Relaxed structures: Fm-3m SnTe(100) on P63/mmc MoTe2(0001)

5 cells of SnTe(100) on 9 of MoTe2(0001), with [001] along [1-100]; the film is strained by +0.7% and −3.1% in the plane and +0.3% along its normal. The learned potential PET-MAD placed the film on the substrate, for up to three pairs of terminations. DFT then relaxed up to 6 Å on each side of the interface, with the rest of the substrate held and the rest of the film rigid, and the same atoms of each slab alone.

The interface (36 Mo, 35 Sn and 107 Te atoms), relaxed in r2SCAN+rVV10:
178
Lattice="0 6.1415 0 -15.9562 -3.0708 0 0 0 60.48" pbc="T T F"
Te -14.188 -2.047 6.59
Te -10.642 -2.047 6.59
Te -12.415 1.024 6.59
Te -8.87 1.024 6.59
Te -5.324 1.024 6.59
Te -1.778 1.024 6.59
Te -7.097 4.094 6.59
Te -3.551 4.094 6.59
Te -0.005 4.094 6.59
Mo -12.417 -1.023 8.38
Mo -8.871 -1.023 8.38
Mo -5.326 -1.023 8.38
Mo -14.19 2.048 8.38
Mo -10.644 2.048 8.38
Mo -7.099 2.048 8.38
Mo -3.553 2.048 8.38
Mo -0.007 2.048 8.38
Mo -1.78 5.119 8.38
Te -14.189 -2.047 10.174
Te -10.643 -2.047 10.174
Te -12.416 1.023 10.174
Te -8.87 1.024 10.174
Te -5.325 1.024 10.174
Te -1.779 1.024 10.174
Te -7.098 4.094 10.174
Te -3.552 4.094 10.174
Te -0.006 4.094 10.174
Te -12.41 -1.024 13.652
Te -8.865 -1.024 13.652
Te -5.319 -1.024 13.652
Te -14.183 2.047 13.652
Te -10.638 2.047 13.652
Te -7.092 2.047 13.652
Te -3.546 2.047 13.652
Te 0 2.047 13.652
Te -1.773 5.118 13.652
Mo -14.183 -2.047 15.447
Mo -10.638 -2.047 15.447
Mo -12.41 1.024 15.447
Mo -8.865 1.024 15.447
Mo -5.319 1.024 15.447
Mo -1.773 1.024 15.447
Mo -7.092 4.094 15.447
Mo -3.546 4.094 15.447
Mo 0 4.094 15.447
Te -12.41 -1.024 17.242
Te -8.865 -1.024 17.242
Te -5.319 -1.024 17.242
Te -14.183 2.047 17.242
Te -10.638 2.047 17.242
Te -7.092 2.047 17.242
Te -3.546 2.047 17.242
Te 0 2.047 17.242
Te -1.773 5.118 17.242
Te -14.183 -2.047 20.771
Te -10.638 -2.047 20.771
Te -12.41 1.024 20.771
Te -8.865 1.024 20.771
Te -5.319 1.024 20.771
Te -1.773 1.024 20.771
Te -7.092 4.094 20.771
Te -3.546 4.094 20.771
Te 0 4.094 20.771
Mo -12.41 -1.024 22.567
Mo -8.865 -1.024 22.567
Mo -5.319 -1.024 22.567
Mo -14.183 2.047 22.567
Mo -10.638 2.047 22.567
Mo -7.092 2.047 22.567
Mo -3.546 2.047 22.567
Mo 0 2.047 22.567
Mo -1.773 5.118 22.567
Te -14.183 -2.047 24.362
Te -10.638 -2.047 24.362
Te -12.41 1.024 24.362
Te -8.865 1.024 24.362
Te -5.319 1.024 24.362
Te -1.773 1.024 24.362
Te -7.092 4.094 24.362
Te -3.546 4.094 24.362
Te 0 4.094 24.362
Te -15.947 -1.036 27.838
Te -12.404 -1.044 27.843
Te -8.855 -1.036 27.843
Te -14.172 2.029 27.84
Te -10.63 2.033 27.84
Te -7.081 2.033 27.84
Te -3.539 2.03 27.841
Te -5.308 5.097 27.844
Te -1.763 5.105 27.841
Mo -14.179 -2.068 29.634
Mo -15.945 1.012 29.632
Mo -12.399 1.002 29.635
Mo -8.856 1.017 29.63
Mo -5.311 1.004 29.636
Mo -1.764 1.014 29.63
Mo -10.629 4.079 29.634
Mo -7.083 4.077 29.636
Mo -3.532 4.074 29.636
Te -12.408 -1.052 31.424
Te -15.949 -1.031 31.425
Te -8.855 -1.024 31.42
Te -14.166 2.021 31.426
Te -10.629 2.033 31.427
Te -7.08 2.03 31.43
Te -3.54 2.024 31.428
Te -5.304 5.089 31.423
Te -1.757 5.115 31.423
Te -15.079 -2.651 34.937
Sn -14.941 0.422 34.89
Te -11.88 0.431 34.943
Sn -8.555 0.403 34.9
Te -5.498 0.437 34.946
Sn -2.178 0.4 34.896
Sn -11.745 3.479 34.889
Te -8.693 3.461 34.942
Sn -5.368 3.496 34.892
Te -2.309 3.471 34.942
Sn -15.046 -2.651 37.938
Te -15.055 0.416 37.95
Sn -11.852 0.421 37.941
Sn -5.469 0.428 37.942
Te -11.867 3.492 37.948
Sn -8.663 3.48 37.945
Sn -2.276 3.485 37.944
Te -8.675 0.405 37.957
Te -2.292 0.412 37.954
Te -5.482 3.496 37.951
Te -15.034 -2.655 41.193
Sn -15.034 0.416 41.193
Te -11.843 0.416 41.193
Sn -8.652 0.416 41.193
Te -5.461 0.416 41.193
Sn -2.269 0.416 41.193
Sn -11.843 3.487 41.193
Te -8.652 3.487 41.193
Sn -5.461 3.487 41.193
Te -2.269 3.487 41.193
Sn -15.034 -2.655 44.372
Te -15.034 0.416 44.372
Sn -11.843 0.416 44.372
Te -8.652 0.416 44.372
Sn -5.461 0.416 44.372
Te -2.269 0.416 44.372
Te -11.843 3.487 44.372
Sn -8.652 3.487 44.372
Te -5.461 3.487 44.372
Sn -2.269 3.487 44.372
Te -15.034 -2.655 47.55
Sn -15.034 0.416 47.55
Te -11.843 0.416 47.55
Sn -8.652 0.416 47.55
Te -5.461 0.416 47.55
Sn -2.269 0.416 47.55
Sn -11.843 3.487 47.55
Te -8.652 3.487 47.55
Sn -5.461 3.487 47.55
Te -2.269 3.487 47.55
Sn -15.037 -2.655 50.839
Te -15.046 0.41 50.778
Sn -11.846 0.416 50.839
Te -8.663 0.41 50.778
Sn -5.463 0.416 50.839
Te -2.281 0.41 50.778
Te -11.855 3.481 50.778
Sn -8.654 3.487 50.839
Te -5.472 3.481 50.778
Sn -2.272 3.487 50.839
Sn -15.033 0.421 53.772
Sn -8.651 0.421 53.772
Sn -2.268 0.421 53.772
Sn -11.842 3.492 53.772
Sn -5.46 3.492 53.772
Te -15.035 -2.661 53.89
Te -11.844 0.41 53.89
Te -5.461 0.41 53.89
Te -8.652 3.481 53.89
Te -2.27 3.481 53.89

The strained slab of Fm-3m SnTe(100) alone (35 Sn and 35 Te atoms), relaxed in r2SCAN+rVV10:
70
Lattice="0 6.1415 0 -15.9562 -3.0708 0 0 0 33.6" pbc="T T F"
Te -15.091 -2.659 7.292
Te -11.897 0.403 7.286
Te -5.516 0.417 7.29
Te -8.707 3.48 7.287
Te -2.324 3.476 7.291
Sn -14.95 0.428 7.41
Sn -8.569 0.424 7.407
Sn -2.187 0.418 7.41
Sn -11.761 3.499 7.408
Sn -5.377 3.5 7.411
Sn -15.046 -2.656 10.341
Sn -11.855 0.417 10.339
Sn -5.474 0.411 10.339
Sn -8.665 3.487 10.337
Sn -2.279 3.48 10.338
Te -15.057 0.405 10.399
Te -8.675 0.408 10.4
Te -2.293 0.402 10.401
Te -11.868 3.478 10.399
Te -5.481 3.476 10.4
Te -15.034 -2.655 13.617
Sn -15.034 0.416 13.617
Te -11.843 0.416 13.617
Sn -8.652 0.416 13.617
Te -5.461 0.416 13.617
Sn -2.269 0.416 13.617
Sn -11.843 3.487 13.617
Te -8.652 3.487 13.617
Sn -5.461 3.487 13.617
Te -2.269 3.487 13.617
Sn -15.034 -2.655 16.796
Te -15.034 0.416 16.796
Sn -11.843 0.416 16.796
Te -8.652 0.416 16.796
Sn -5.461 0.416 16.796
Te -2.269 0.416 16.796
Te -11.843 3.487 16.796
Sn -8.652 3.487 16.796
Te -5.461 3.487 16.796
Sn -2.269 3.487 16.796
Te -15.034 -2.655 19.974
Sn -15.034 0.416 19.974
Te -11.843 0.416 19.974
Sn -8.652 0.416 19.974
Te -5.461 0.416 19.974
Sn -2.269 0.416 19.974
Sn -11.843 3.487 19.974
Te -8.652 3.487 19.974
Sn -5.461 3.487 19.974
Te -2.269 3.487 19.974
Te -15.046 0.41 23.202
Te -8.663 0.41 23.202
Te -2.281 0.41 23.202
Te -11.855 3.481 23.202
Te -5.472 3.481 23.202
Sn -15.037 -2.655 23.263
Sn -11.846 0.416 23.263
Sn -5.463 0.416 23.263
Sn -8.654 3.487 23.263
Sn -2.272 3.487 23.263
Sn -15.033 0.421 26.196
Sn -8.651 0.421 26.196
Sn -2.268 0.421 26.196
Sn -11.842 3.492 26.196
Sn -5.46 3.492 26.196
Te -15.035 -2.661 26.314
Te -11.844 0.41 26.314
Te -5.461 0.41 26.314
Te -8.652 3.481 26.314
Te -2.27 3.481 26.314
